Relaxed crystal structures

Ag2In2TeSe3 (C2), relaxed in HSE06:
{"group": "C2", "cell": {"a": 13.575, "b": 6.225, "c": 6.293, "beta": 116.88}, "sites": [["Ag", "4c", 0.1316, 0, 0.8698], ["In", "4c", 0.1277, 0.5193, 0.3861], ["Te", "2a", 0, 0.2586, 0], ["Se", "2b", 0, 0.7555, 0.5], ["Se", "4c", 0.2502, 0.2638, 0.7375]]}

AgIn3P2Te2 (P-4m2), relaxed in HSE06:
{"group": "P-4m2", "cell": {"a": 4.312, "c": 12.731}, "sites": [["Ag", "1a", 0, 0, 0], ["In", "1d", 0, 0, 0.5], ["In", "2f", 0.5, 0.5, 0.2765], ["P", "2g", 0, 0.5, 0.3881], ["Te", "2g", 0, 0.5, 0.8618]]}

CuIn3P2S2 (P-4m2), relaxed in HSE06:
{"group": "P-4m2", "cell": {"a": 4.087, "c": 11.297}, "sites": [["Cu", "1a", 0, 0, 0], ["In", "1d", 0, 0, 0.5], ["In", "2f", 0.5, 0.5, 0.2345], ["P", "2g", 0, 0.5, 0.3669], ["S", "2g", 0, 0.5, 0.894]]}
